Relaxed structures from a DFT study of cyclo[C(CH(CH3)2)CH2CH2CH(CH3)CHCH] adsorbed on Ru(10-15)

They can include metastable forms and reference structures, such as a clean host or a free molecule. Learned potentials proposed many of the starting structures, and made any amorphous part.

A slab (C10H17Ru100), relaxed in rev-vdW-DF2 with the first 50 atoms held:
127
Lattice="14.2115 0 0 -6.4626 11.9131 0 0 0 25" pbc="T T F"
Ru 7.378 0.919 6
Ru 6.086 3.301 6
Ru 4.793 5.684 6
Ru 3.501 8.067 6
Ru 2.208 10.449 6
Ru 0.273 0.148 6.134
Ru -1.02 2.53 6.134
Ru -2.312 4.913 6.134
Ru -3.605 7.296 6.134
Ru -4.897 9.678 6.134
Ru 4.793 1.058 6.803
Ru 3.501 3.441 6.803
Ru 2.208 5.824 6.803
Ru 0.916 8.206 6.803
Ru -0.377 10.589 6.803
Ru 11.899 0.287 6.937
Ru 10.607 2.67 6.937
Ru 9.314 5.053 6.937
Ru 8.022 7.435 6.937
Ru 6.729 9.818 6.937
Ru 2.208 1.198 7.607
Ru 0.916 3.581 7.607
Ru -0.377 5.963 7.607
Ru -1.669 8.346 7.607
Ru -2.962 10.729 7.607
Ru 9.314 0.427 7.741
Ru 8.022 2.81 7.741
Ru 6.729 5.192 7.741
Ru 5.437 7.575 7.741
Ru 4.144 9.957 7.741
Ru -0.377 1.338 8.411
Ru -1.669 3.72 8.411
Ru -2.962 6.103 8.411
Ru -4.254 8.485 8.411
Ru -5.547 10.868 8.411
Ru 6.729 0.567 8.544
Ru 5.437 2.949 8.544
Ru 4.144 5.332 8.544
Ru 2.852 7.714 8.544
Ru 1.559 10.097 8.544
Ru 11.25 1.477 9.214
Ru 9.957 3.86 9.214
Ru 8.665 6.242 9.214
Ru 7.372 8.625 9.214
Ru 6.08 11.008 9.214
Ru 4.144 0.706 9.348
Ru 2.852 3.089 9.348
Ru 1.559 5.471 9.348
Ru 0.267 7.854 9.348
Ru -1.026 10.237 9.348
Ru 8.668 1.62 10.011
Ru 7.38 4.004 10.014
Ru 6.088 6.39 10.013
Ru 4.798 8.771 10.013
Ru 3.505 11.15 10.014
Ru 1.57 0.85 10.117
Ru 0.276 3.231 10.118
Ru -1.018 5.616 10.118
Ru -2.31 7.996 10.116
Ru -3.599 10.381 10.114
Ru 6.082 1.758 10.801
Ru 4.787 4.14 10.8
Ru 3.494 6.522 10.797
Ru 2.2 8.905 10.799
Ru 0.91 11.289 10.8
Ru 13.172 0.978 10.94
Ru 11.873 3.357 10.902
Ru 10.592 5.749 10.95
Ru 9.297 8.128 10.945
Ru 8.003 10.503 10.938
Ru 10.59 1.128 11.716
Ru 3.477 1.887 11.651
Ru 9.308 3.5 11.712
Ru 2.182 4.27 11.652
Ru 8.003 5.88 11.725
Ru 0.887 6.647 11.654
Ru 6.706 8.263 11.742
Ru -0.405 9.033 11.652
Ru 5.418 10.649 11.742
Ru -1.695 11.417 11.655
Ru 0.887 2.013 12.329
Ru -0.436 4.402 12.332
Ru -1.704 6.792 12.331
Ru -3.002 9.171 12.334
Ru -4.29 11.548 12.328
Ru 7.968 1.241 12.478
Ru 6.677 3.624 12.478
Ru 5.386 6.006 12.474
Ru 4.092 8.39 12.473
Ru 2.799 10.771 12.475
Ru 12.587 2.195 13.13
Ru 11.289 4.577 13.137
Ru 10.01 6.985 13.124
Ru 8.708 9.37 13.09
Ru 7.43 11.715 13.089
Ru 5.487 1.435 13.237
Ru 4.194 3.82 13.237
Ru 2.901 6.199 13.235
Ru 1.606 8.576 13.235
Ru 0.318 10.962 13.237
H -0.164 4.632 14.628
H 8.775 6.37 14.602
H 1.258 2.525 14.773
H 10.463 2.424 14.969
C 11.386 3.011 15.041
H 9.102 4.209 15.197
C 12.62 2.287 15.267
C 11.223 4.439 15.275
H 10.371 6.945 15.394
C 9.469 6.3 15.497
H 12.475 1.239 15.574
C -0.461 4.492 15.698
H -1.776 6.211 15.652
C 0.903 2.363 15.811
C 9.819 4.828 15.77
H 0.884 1.275 15.986
C -0.469 2.997 16.013
C -1.815 5.149 15.951
H 0.324 5.003 16.281
H 8.864 6.763 16.292
H 1.652 2.81 16.484
H -1.99 5.142 17.046
H -0.722 2.896 17.092
C 9.621 4.484 17.258
H 9.9 3.438 17.458
H 8.566 4.614 17.538
H 10.224 5.132 17.911

A slab (C10H17Ru100), relaxed in rev-vdW-DF2 with the first 50 atoms held:
127
Lattice="14.2115 0 0 -6.4626 11.9131 0 0 0 25" pbc="T T F"
Ru 7.378 0.919 6
Ru 6.086 3.301 6
Ru 4.793 5.684 6
Ru 3.501 8.067 6
Ru 2.208 10.449 6
Ru 0.273 0.148 6.134
Ru -1.02 2.53 6.134
Ru -2.312 4.913 6.134
Ru -3.605 7.296 6.134
Ru -4.897 9.678 6.134
Ru 4.793 1.058 6.803
Ru 3.501 3.441 6.803
Ru 2.208 5.824 6.803
Ru 0.916 8.206 6.803
Ru -0.377 10.589 6.803
Ru 11.899 0.287 6.937
Ru 10.607 2.67 6.937
Ru 9.314 5.053 6.937
Ru 8.022 7.435 6.937
Ru 6.729 9.818 6.937
Ru 2.208 1.198 7.607
Ru 0.916 3.581 7.607
Ru -0.377 5.963 7.607
Ru -1.669 8.346 7.607
Ru -2.962 10.729 7.607
Ru 9.314 0.427 7.741
Ru 8.022 2.81 7.741
Ru 6.729 5.192 7.741
Ru 5.437 7.575 7.741
Ru 4.144 9.957 7.741
Ru -0.377 1.338 8.411
Ru -1.669 3.72 8.411
Ru -2.962 6.103 8.411
Ru -4.254 8.485 8.411
Ru -5.547 10.868 8.411
Ru 6.729 0.567 8.544
Ru 5.437 2.949 8.544
Ru 4.144 5.332 8.544
Ru 2.852 7.714 8.544
Ru 1.559 10.097 8.544
Ru 11.25 1.477 9.214
Ru 9.957 3.86 9.214
Ru 8.665 6.242 9.214
Ru 7.372 8.625 9.214
Ru 6.08 11.008 9.214
Ru 4.144 0.706 9.348
Ru 2.852 3.089 9.348
Ru 1.559 5.471 9.348
Ru 0.267 7.854 9.348
Ru -1.026 10.237 9.348
Ru 8.668 1.62 10.011
Ru 7.38 4.004 10.013
Ru 6.088 6.389 10.011
Ru 4.798 8.771 10.014
Ru 3.504 11.15 10.014
Ru 1.569 0.851 10.116
Ru 0.277 3.231 10.117
Ru -1.019 5.616 10.12
Ru -2.31 7.996 10.117
Ru -3.599 10.38 10.115
Ru 6.081 1.757 10.8
Ru 4.787 4.139 10.799
Ru 3.493 6.521 10.797
Ru 2.2 8.905 10.799
Ru 0.91 11.289 10.8
Ru 13.171 0.978 10.941
Ru 11.871 3.358 10.903
Ru 10.595 5.746 10.949
Ru 9.295 8.134 10.94
Ru 8.002 10.503 10.939
Ru 10.591 1.127 11.715
Ru 3.477 1.887 11.651
Ru 9.306 3.5 11.711
Ru 2.182 4.27 11.652
Ru 8 5.878 11.73
Ru 0.886 6.647 11.654
Ru 6.707 8.26 11.745
Ru -0.404 9.033 11.652
Ru 5.417 10.649 11.742
Ru -1.696 11.416 11.655
Ru 0.886 2.014 12.329
Ru -0.434 4.4 12.332
Ru -1.7 6.795 12.331
Ru -2.999 9.172 12.331
Ru -4.291 11.553 12.327
Ru 7.967 1.24 12.478
Ru 6.678 3.624 12.477
Ru 5.387 6.005 12.473
Ru 4.091 8.39 12.473
Ru 2.799 10.771 12.475
Ru 12.588 2.197 13.132
Ru 11.301 4.581 13.139
Ru 9.989 6.978 13.107
Ru 8.709 9.37 13.089
Ru 7.429 11.715 13.089
Ru 5.487 1.435 13.238
Ru 4.194 3.819 13.236
Ru 2.9 6.199 13.236
Ru 1.606 8.576 13.236
Ru 0.318 10.962 13.237
H -0.137 4.574 14.693
H 1.227 2.435 14.831
H 10.421 2.47 14.941
C 11.36 3.028 15.034
H 9.13 4.491 14.986
H -3.719 6.94 15.018
C 12.57 2.263 15.266
C 11.247 4.455 15.285
H 8.68 6.76 15.379
H 12.388 1.215 15.557
C 9.847 4.922 15.712
H -1.717 6.184 15.712
C 9.697 6.45 15.667
C -0.453 4.427 15.755
C 0.845 2.259 15.856
H 0.791 1.168 16.004
C -0.512 2.927 16.044
C -1.79 5.12 15.995
H 0.337 4.902 16.361
H 1.59 2.668 16.557
H 9.915 6.928 16.637
H -0.789 2.816 17.116
H 9.478 3.289 17.122
C 9.451 4.388 17.101
H -1.994 5.105 17.086
H 8.428 4.707 17.354
H 10.126 4.766 17.884

A slab (C10H17Ru100), relaxed in rev-vdW-DF2 with the first 50 atoms held:
127
Lattice="14.2115 0 0 -6.4626 11.9131 0 0 0 25" pbc="T T F"
Ru 7.378 0.919 6
Ru 6.086 3.301 6
Ru 4.793 5.684 6
Ru 3.501 8.067 6
Ru 2.208 10.449 6
Ru 0.273 0.148 6.134
Ru -1.02 2.53 6.134
Ru -2.312 4.913 6.134
Ru -3.605 7.296 6.134
Ru -4.897 9.678 6.134
Ru 4.793 1.058 6.803
Ru 3.501 3.441 6.803
Ru 2.208 5.824 6.803
Ru 0.916 8.206 6.803
Ru -0.377 10.589 6.803
Ru 11.899 0.287 6.937
Ru 10.607 2.67 6.937
Ru 9.314 5.053 6.937
Ru 8.022 7.435 6.937
Ru 6.729 9.818 6.937
Ru 2.208 1.198 7.607
Ru 0.916 3.581 7.607
Ru -0.377 5.963 7.607
Ru -1.669 8.346 7.607
Ru -2.962 10.729 7.607
Ru 9.314 0.427 7.741
Ru 8.022 2.81 7.741
Ru 6.729 5.192 7.741
Ru 5.437 7.575 7.741
Ru 4.144 9.957 7.741
Ru -0.377 1.338 8.411
Ru -1.669 3.72 8.411
Ru -2.962 6.103 8.411
Ru -4.254 8.485 8.411
Ru -5.547 10.868 8.411
Ru 6.729 0.567 8.544
Ru 5.437 2.949 8.544
Ru 4.144 5.332 8.544
Ru 2.852 7.714 8.544
Ru 1.559 10.097 8.544
Ru 11.25 1.477 9.214
Ru 9.957 3.86 9.214
Ru 8.665 6.242 9.214
Ru 7.372 8.625 9.214
Ru 6.08 11.008 9.214
Ru 4.144 0.706 9.348
Ru 2.852 3.089 9.348
Ru 1.559 5.471 9.348
Ru 0.267 7.854 9.348
Ru -1.026 10.237 9.348
Ru 8.672 1.622 10.013
Ru 7.38 4.007 10.011
Ru 6.091 6.388 10.014
Ru 4.797 8.767 10.014
Ru 3.498 11.15 10.011
Ru 1.57 0.849 10.117
Ru 0.273 3.234 10.12
Ru -1.017 5.613 10.117
Ru -2.307 7.997 10.115
Ru -3.601 10.381 10.116
Ru 6.079 1.757 10.799
Ru 4.786 4.139 10.797
Ru 3.492 6.522 10.799
Ru 2.202 8.907 10.8
Ru 0.911 11.288 10.8
Ru 13.164 0.975 10.903
Ru 11.887 3.363 10.949
Ru 10.587 5.751 10.94
Ru 9.295 8.12 10.939
Ru 8.001 10.509 10.941
Ru 10.599 1.117 11.711
Ru 3.475 1.887 11.652
Ru 9.292 3.496 11.73
Ru 2.179 4.265 11.654
Ru 8 5.877 11.745
Ru 0.888 6.65 11.652
Ru 6.71 8.267 11.742
Ru -0.404 9.033 11.655
Ru 5.421 10.658 11.715
Ru -1.693 11.417 11.651
Ru 0.858 2.017 12.332
Ru -0.408 4.412 12.331
Ru -1.707 6.79 12.331
Ru -2.999 9.17 12.327
Ru -4.285 11.545 12.329
Ru 7.97 1.242 12.477
Ru 6.679 3.623 12.473
Ru 5.384 6.007 12.473
Ru 4.091 8.388 12.475
Ru 2.797 10.771 12.478
Ru 12.594 2.198 13.139
Ru 11.282 4.595 13.107
Ru 10.001 6.987 13.089
Ru 8.722 9.332 13.089
Ru 7.418 11.727 13.131
Ru 5.486 1.436 13.236
Ru 4.193 3.816 13.236
Ru 2.899 6.193 13.236
Ru 1.611 8.58 13.237
Ru 0.317 10.965 13.238
H 1.157 2.182 14.696
H 2.516 0.038 14.837
H 11.709 0.088 14.938
C 12.649 0.643 15.032
H 10.422 2.11 14.986
H -2.424 4.556 15.018
C 12.539 2.07 15.285
C 7.395 11.788 15.266
H 9.975 4.379 15.38
H 7.21 10.74 15.555
C 11.14 2.538 15.712
H -0.421 3.796 15.712
C 10.992 4.067 15.667
C 0.839 2.036 15.758
C -4.332 11.777 15.862
C 0.775 0.536 16.047
C -0.497 2.733 15.996
H -4.39 10.687 16.009
H 1.629 2.509 16.365
H 2.875 0.27 16.565
H 11.212 4.544 16.637
H 0.495 0.426 17.118
H 10.768 0.906 17.12
C 10.742 2.005 17.101
H -0.702 2.718 17.087
H 9.72 2.325 17.354
H 11.419 2.382 17.884

A slab (C10H17Ru100), relaxed in rev-vdW-DF2 with the first 50 atoms held:
127
Lattice="14.2115 0 0 -6.4626 11.9131 0 0 0 25" pbc="T T F"
Ru 7.378 0.919 6
Ru 6.086 3.301 6
Ru 4.793 5.684 6
Ru 3.501 8.067 6
Ru 2.208 10.449 6
Ru 0.273 0.148 6.134
Ru -1.02 2.53 6.134
Ru -2.312 4.913 6.134
Ru -3.605 7.296 6.134
Ru -4.897 9.678 6.134
Ru 4.793 1.058 6.803
Ru 3.501 3.441 6.803
Ru 2.208 5.824 6.803
Ru 0.916 8.206 6.803
Ru -0.377 10.589 6.803
Ru 11.899 0.287 6.937
Ru 10.607 2.67 6.937
Ru 9.314 5.053 6.937
Ru 8.022 7.435 6.937
Ru 6.729 9.818 6.937
Ru 2.208 1.198 7.607
Ru 0.916 3.581 7.607
Ru -0.377 5.963 7.607
Ru -1.669 8.346 7.607
Ru -2.962 10.729 7.607
Ru 9.314 0.427 7.741
Ru 8.022 2.81 7.741
Ru 6.729 5.192 7.741
Ru 5.437 7.575 7.741
Ru 4.144 9.957 7.741
Ru -0.377 1.338 8.411
Ru -1.669 3.72 8.411
Ru -2.962 6.103 8.411
Ru -4.254 8.485 8.411
Ru -5.547 10.868 8.411
Ru 6.729 0.567 8.544
Ru 5.437 2.949 8.544
Ru 4.144 5.332 8.544
Ru 2.852 7.714 8.544
Ru 1.559 10.097 8.544
Ru 11.25 1.477 9.214
Ru 9.957 3.86 9.214
Ru 8.665 6.242 9.214
Ru 7.372 8.625 9.214
Ru 6.08 11.008 9.214
Ru 4.144 0.706 9.348
Ru 2.852 3.089 9.348
Ru 1.559 5.471 9.348
Ru 0.267 7.854 9.348
Ru -1.026 10.237 9.348
Ru 8.673 1.624 10.014
Ru 7.383 4.005 10.014
Ru 6.09 6.385 10.014
Ru 4.795 8.77 10.016
Ru 3.499 11.15 10.011
Ru 1.566 0.848 10.117
Ru 0.273 3.232 10.113
Ru -1.016 5.615 10.116
Ru -2.309 8 10.113
Ru -3.603 10.38 10.116
Ru 6.079 1.757 10.799
Ru 4.785 4.14 10.797
Ru 3.493 6.524 10.8
Ru 2.204 8.908 10.8
Ru 0.911 11.288 10.8
Ru 13.172 0.973 10.901
Ru 11.88 3.363 10.939
Ru 10.583 5.747 10.94
Ru 9.299 8.127 10.945
Ru 8.011 10.51 10.954
Ru 10.601 1.119 11.714
Ru 3.469 1.885 11.653
Ru 9.298 3.498 11.743
Ru 2.18 4.267 11.653
Ru 8 5.881 11.742
Ru 0.891 6.65 11.651
Ru 6.709 8.266 11.721
Ru -0.401 9.034 11.653
Ru 5.429 10.658 11.714
Ru -1.695 11.415 11.651
Ru 0.87 2.014 12.325
Ru -0.417 4.412 12.327
Ru -1.707 6.79 12.329
Ru -3 9.166 12.335
Ru -4.287 11.554 12.333
Ru 7.969 1.242 12.476
Ru 6.676 3.624 12.473
Ru 5.383 6.007 12.475
Ru 4.092 8.389 12.477
Ru 2.799 10.77 12.479
Ru 12.579 2.207 13.126
Ru 11.295 4.607 13.092
Ru 10.018 6.956 13.092
Ru 8.726 9.344 13.13
Ru 7.431 11.738 13.147
Ru 5.481 1.433 13.234
Ru 4.191 3.813 13.236
Ru 2.902 6.197 13.237
Ru 1.611 8.581 13.236
Ru 0.317 10.966 13.236
H 7.416 8.647 14.493
H 11.56 0.291 14.927
C 12.569 0.71 15.022
H 0.493 2.862 15.089
H 5.772 10.057 15.178
H 1.46 0.571 15.265
C 12.674 2.133 15.254
C 7.172 11.672 15.276
H 8.758 9.551 15.443
C 7.709 9.179 15.453
H 11.745 2.6 15.616
C 6.691 10.291 15.748
C -0.256 2.672 15.887
H -0.928 4.739 15.906
C 0.665 0.324 15.991
H 7.687 8.356 16.185
C -0.511 3.994 16.604
H -5.369 11.461 16.645
C 0.344 1.59 16.796
H 0.42 4.406 17.021
C 6.315 10.315 17.24
H 1.266 1.97 17.268
H -1.228 3.86 17.431
H 5.565 11.094 17.44
H 5.889 9.346 17.541
H -0.371 1.358 17.607
H 7.191 10.509 17.878
